Relaxed structures from a DFT study of the reaction HCOOH* + O* → HCOO* + OH* on Mo(110) precovered with 6.2 O per nm²

They can include metastable forms and reference structures, such as a clean host or a free molecule. Learned potentials proposed many of the starting structures, and made any amorphous part.

A slab (Mo64O7), relaxed in rev-vdW-DF2 with the first 32 atoms held:
71
Lattice="10.9074 0 0 -3.6358 10.2836 0 0 0 22.5" pbc="T T F"
Mo 0 0 6
Mo 2.727 0 6
Mo 5.454 0 6
Mo 8.181 0 6
Mo -0.909 2.571 6
Mo 1.818 2.571 6
Mo 4.545 2.571 6
Mo 7.272 2.571 6
Mo -1.818 5.142 6
Mo 0.909 5.142 6
Mo 3.636 5.142 6
Mo 6.363 5.142 6
Mo -2.727 7.713 6
Mo 0 7.713 6
Mo 2.727 7.713 6
Mo 5.454 7.713 6
Mo 0.909 1.285 8.226
Mo 3.636 1.285 8.226
Mo 6.363 1.285 8.226
Mo 9.089 1.285 8.226
Mo 0 3.856 8.226
Mo 2.727 3.856 8.226
Mo 5.454 3.856 8.226
Mo 8.181 3.856 8.226
Mo -0.909 6.427 8.226
Mo 1.818 6.427 8.226
Mo 4.545 6.427 8.226
Mo 7.272 6.427 8.226
Mo -1.818 8.998 8.226
Mo 0.909 8.998 8.226
Mo 3.636 8.998 8.226
Mo 6.363 8.998 8.226
Mo 2.724 0.017 10.446
Mo 0.924 5.132 10.44
Mo 3.637 5.141 10.418
Mo 6.344 5.141 10.419
Mo 9.083 5.128 10.443
Mo 5.444 0.012 10.454
Mo -0.899 2.563 10.512
Mo 1.819 2.582 10.481
Mo 4.533 2.589 10.466
Mo 7.267 2.57 10.456
Mo -0.001 7.7 10.493
Mo 2.729 7.704 10.494
Mo 5.456 7.695 10.49
Mo 8.167 7.705 10.485
Mo 4.553 10.273 10.466
Mo 7.256 10.277 10.486
Mo 3.671 1.202 12.607
Mo 6.337 1.288 12.604
Mo 5.437 3.867 12.571
Mo 8.105 3.934 12.594
Mo -1.841 9.013 12.631
Mo 3.549 9.084 12.637
Mo 0.969 1.177 12.701
Mo 8.974 1.355 12.715
Mo -0.054 3.894 12.694
Mo 2.695 3.863 12.672
Mo -0.78 6.386 12.694
Mo 1.94 6.371 12.695
Mo 4.645 6.389 12.685
Mo 7.374 6.446 12.674
Mo 0.8 9.031 12.681
Mo 6.273 9.086 12.832
O 1.381 2.885 13.826
O 9.395 3.031 13.836
O -2.138 7.418 13.834
O 0.59 7.409 13.847
O 3.298 7.442 13.798
O 10.36 0.422 13.891
O 5.99 7.412 13.857
